Relaxed crystal structures

Ba2Ti3V2O9 (Amm2), relaxed in r2SCAN+U:
{"group": "Amm2", "cell": {"a": 12.093, "b": 5.665, "c": 5.668}, "sites": [["Ba", "4c", 0.1669, 0, 0], ["Ti", "2a", 0, 0, 0.5105], ["Ti", "4c", 0.3271, 0, 0.4981], ["V", "4e", 0.5, 0.2499, 0.2483], ["O", "2b", 0.5, 0, -0.0018], ["O", "4d", 0, 0.2525, 0.2408], ["O", "4c", 0.165, 0, 0.4962], ["O", "8f", 0.3353, 0.2501, 0.248]]}

Mn2TiO5 (Cc), relaxed in r2SCAN+U:
{"group": "Cc", "cell": {"a": 10.029, "b": 5.216, "c": 6.897, "beta": 111.1}, "sites": [["Mn", "4a", 0, 0.9929, 0], ["Mn", "4a", 0.132, 0.5002, 0.2194], ["Ti", "4a", 0.8628, 0.5016, 0.7758], ["O", "4a", 0.0968, 0.6408, 0.9506], ["O", "4a", 0.9188, 0.3614, 0.0551], ["O", "4a", 0.1879, 0.1361, 0.1551], ["O", "4a", 0.8216, 0.8322, 0.8471], ["O", "4a", 0.996, 0.8108, 0.252]]}

Fe2TiO5 (C2), relaxed in r2SCAN+U:
{"group": "C2", "cell": {"a": 10.146, "b": 5.041, "c": 7.033, "beta": 110.65}, "sites": [["Fe", "4c", 0.0058, 0.0071, 0.7595], ["Fe", "4c", 0.1366, 0.508, 0.9798], ["Ti", "4c", 0.1341, 0.4995, 0.4753], ["O", "2a", 0, 0.8049, 0], ["O", "2b", 0, 0.2085, 0.5], ["O", "4c", 0.0794, 0.6596, 0.6888], ["O", "4c", 0.0879, 0.3448, 0.2072], ["O", "4c", 0.1877, 0.1632, 0.9053], ["O", "4c", 0.192, 0.8387, 0.4076]]}

Fe2TiO5 (Cc), relaxed in r2SCAN+U:
{"group": "Cc", "cell": {"a": 12.742, "b": 4.928, "c": 5.399, "beta": 102.14}, "sites": [["Fe", "4a", 0.0066, 0.7395, 0.0067], ["Fe", "4a", 0.1797, 0.7528, 0.4505], ["Ti", "4a", 0.8199, 0.7538, 0.5737], ["O", "4a", 0.948, 0.0851, 0.1654], ["O", "4a", 0.0467, 0.5791, 0.3458], ["O", "4a", 0.1577, 0.101, 0.5885], ["O", "4a", 0.2533, 0.559, 0.768], ["O", "4a", 0.3429, 0.0841, 0.9282]]}

Fe2TiO5 (Cc), relaxed in HSE06:
{"group": "Cc", "cell": {"a": 12.749, "b": 4.908, "c": 5.378, "beta": 102.4}, "sites": [["Fe", "4a", 0.0066, 0.7375, 0.0067], ["Fe", "4a", 0.1789, 0.7535, 0.4513], ["Ti", "4a", 0.8191, 0.7542, 0.5762], ["O", "4a", 0.946, 0.0866, 0.1668], ["O", "4a", 0.0464, 0.5799, 0.3462], ["O", "4a", 0.1561, 0.1005, 0.5884], ["O", "4a", 0.2525, 0.5587, 0.7695], ["O", "4a", 0.3415, 0.0816, 0.9282]]}

Fe2TiO5 (C2), relaxed in r2SCAN+U:
{"group": "C2", "cell": {"a": 12.711, "b": 4.935, "c": 5.401, "beta": 102.17}, "sites": [["Fe", "4c", 0.7477, 0.755, 0.7616], ["Fe", "4c", 0.9319, 0.7461, 0.1915], ["Ti", "4c", 0.9282, 0.2479, 0.6856], ["O", "4c", 0.7978, 0.5741, 0.0883], ["O", "4c", 0.8005, 0.4101, 0.5932], ["O", "4c", 0.9075, 0.0947, 0.3337], ["O", "4c", 0.9068, 0.9075, 0.8251], ["O", "2b", 0, 0.5484, 0.5], ["O", "2a", 0, 0.4285, 0]]}

Fe2Ti2O7 (Cc), relaxed in r2SCAN+U:
{"group": "Cc", "cell": {"a": 12.34, "b": 5.023, "c": 7.342, "beta": 95.44}, "sites": [["Fe", "4a", 0.089, 0.4985, 0.876], ["Fe", "4a", 0.8506, -0.0017, 0.2909], ["Ti", "4a", 0.9048, 0.4976, 0.1012], ["Ti", "4a", 0.138, 0.0138, 0.6796], ["O", "4a", -0.0021, 0.801, 0.2321], ["O", "4a", 0.9265, 0.3497, 0.3715], ["O", "4a", 0.0645, 0.3343, 0.1121], ["O", "4a", 0.8573, 0.8386, 0.5365], ["O", "4a", 0.1349, 0.8572, 0.9429], ["O", "4a", 0.782, 0.3333, 0.6706], ["O", "4a", 0.2103, 0.3178, 0.7983]]}

Fe2Ti2O7 (C2/c), relaxed in r2SCAN+U:
{"group": "C2/c", "cell": {"a": 12.265, "b": 5.003, "c": 7.367, "beta": 95.52}, "sites": [["Fe", "8f", 0.0896, 0.0004, 0.386], ["Ti", "8f", 0.1448, 0.4948, 0.1888], ["O", "4e", 0, 0.3096, 0.25], ["O", "8f", 0.0703, 0.1636, 0.6226], ["O", "8f", 0.1397, 0.3563, 0.9575], ["O", "8f", 0.2165, 0.1792, 0.3094]]}

Fe2TiO5 (Pc), relaxed in r2SCAN+U:
{"group": "Pc", "cell": {"a": 9.817, "b": 5.059, "c": 7.314, "beta": 114.02}, "sites": [["Fe", "2a", 0.795, 0.0051, 0.222], ["Ti", "2a", 0.8802, 0.498, 0.0692], ["Fe", "2a", 0.1435, 0.4929, 0.9537], ["Ti", "2a", 0.1886, 0.0072, 0.7772], ["Fe", "2a", 0.4472, 0.0059, 0.6592], ["Fe", "2a", 0.5155, 0.5033, 0.4929], ["O", "2a", 0.7182, 0.327, 0.5668], ["O", "2a", 0.82, 0.8365, 0.4793], ["O", "2a", 0.9186, 0.3517, 0.3553], ["O", "2a", 0.0179, 0.801, 0.2584], ["O", "2a", 0.1078, 0.3399, 0.1771], ["O", "2a", 0.2093, 0.8534, 0.0515], ["O", "2a", 0.3103, 0.2935, 0.9581], ["O", "2a", 0.3974, 0.8445, 0.8692], ["O", "2a", 0.5034, 0.3552, 0.7449], ["O", "2a", 0.6124, 0.8254, 0.6545]]}

Mn2TiO6 (P21), relaxed in r2SCAN+U:
{"group": "P2_1", "cell": {"a": 5.672, "b": 4.447, "c": 7.145, "beta": 101.43}, "sites": [["Mn", "2a", 0.4133, -0.0004, 0.656], ["Mn", "2a", 0.9147, 0, 0.6568], ["Ti", "2a", 0.2587, 0.0147, 0.034], ["O", "2a", 0.1943, 0.2029, 0.7755], ["O", "2a", 0.6906, 0.2282, 0.7646], ["O", "2a", 0.0292, 0.2715, 0.115], ["O", "2a", 0.5287, 0.2712, 0.1157], ["O", "2a", 0.8637, 0.2786, 0.4492], ["O", "2a", 0.3608, 0.2786, 0.4486]]}

Mn2TiO6 (P21), relaxed in r2SCAN:
{"group": "P2_1", "cell": {"a": 5.659, "b": 4.34, "c": 7.244, "beta": 101.09}, "sites": [["Ti", "2a", 0.4195, 0, 0.6646], ["Mn", "2a", 0.9165, 0.0241, 0.6638], ["Mn", "2a", 0.2489, 0.0117, 0.0168], ["O", "2a", 0.1906, 0.2231, 0.7887], ["O", "2a", 0.6982, 0.2665, 0.7692], ["O", "2a", 0.0253, 0.2829, 0.1121], ["O", "2a", 0.528, 0.2741, 0.105], ["O", "2a", 0.8701, 0.2914, 0.4508], ["O", "2a", 0.3535, 0.3018, 0.4485]]}

Mn2TiO6 (Pmn21), relaxed in r2SCAN:
{"group": "Pmn2_1", "cell": {"a": 2.896, "b": 13.801, "c": 4.523}, "sites": [["Mn", "2a", 0, 0.076, 0.0531], ["Mn", "2a", 0, 0.4225, 0.5], ["Ti", "2a", 0, 0.7385, 0.4992], ["O", "2a", 0, 0.9793, 0.3417], ["O", "2a", 0, 0.8597, 0.7386], ["O", "2a", 0, 0.1919, 0.8162], ["O", "2a", 0, 0.3233, 0.216], ["O", "2a", 0, 0.6396, 0.1918], ["O", "2a", 0, 0.5161, 0.8086]]}

Fe2TiO5 (C2), relaxed in r2SCAN+U:
{"group": "C2", "cell": {"a": 14.487, "b": 5.037, "c": 9.749, "beta": 108.82}, "sites": [["Fe", "4c", 0.0192, 0.4981, 0.1536], ["Ti", "4c", 0.1273, -0.0115, 0.0948], ["Fe", "4c", 0.2349, 0.496, 0.133], ["Fe", "4c", 0.1791, 0.0241, 0.4087], ["Fe", "4c", 0.373, 0, 0.381], ["Ti", "4c", 0.9675, -0.0001, 0.3459], ["O", "2a", 0, 0.8169, 0], ["O", "4c", 0.0952, 0.3409, 0.0179], ["O", "4c", 0.2022, 0.8334, 0.0017], ["O", "4c", 0.1455, 0.6982, 0.231], ["O", "4c", 0.0523, 0.1498, 0.2518], ["O", "4c", 0.2397, 0.1616, 0.2488], ["O", "4c", 0.947, 0.6643, 0.2621], ["O", "4c", 0.3534, 0.6714, 0.2537], ["O", "2b", 0, 0.2962, 0.5], ["O", "4c", 0.0927, 0.8467, 0.5043], ["O", "4c", 0.2006, 0.3483, 0.5071]]}

Mn2TiO6 (Pc), relaxed in r2SCAN:
{"group": "Pc", "cell": {"a": 7.426, "b": 4.392, "c": 5.334, "beta": 101.97}, "sites": [["Mn", "2a", 0, 0.2461, 0], ["Mn", "2a", 0.3261, 0.2524, 0.8053], ["Ti", "2a", 0.6615, 0.2525, 0.2208], ["O", "2a", 0.1061, 0.4685, 0.7631], ["O", "2a", 0.2184, 0.0248, 0.0369], ["O", "2a", 0.7802, 0.4663, 0.9579], ["O", "2a", 0.8903, 0.0247, 0.2326], ["O", "2a", 0.4376, 0.4932, 0.089], ["O", "2a", 0.5441, 0.0284, 0.893]]}

Mn2TiO6 (Pnc2), relaxed in r2SCAN+U:
{"group": "Pnc2", "cell": {"a": 14.579, "b": 4.406, "c": 5.342}, "sites": [["Ti", "2a", 0, 0, 0.3185], ["Ti", "2b", 0.5, 0, 0.0274], ["Mn", "4c", 0.1685, 0.9969, -0.0016], ["Mn", "4c", 0.3319, 0.0025, 0.7088], ["O", "4c", 0.0588, 0.2185, 0.0248], ["O", "4c", 0.1137, 0.7723, 0.2628], ["O", "4c", 0.2225, 0.2223, 0.7356], ["O", "4c", 0.2779, 0.7748, 0.971], ["O", "4c", 0.3885, 0.2416, 0.9615], ["O", "4c", 0.4409, 0.7794, 0.7351]]}
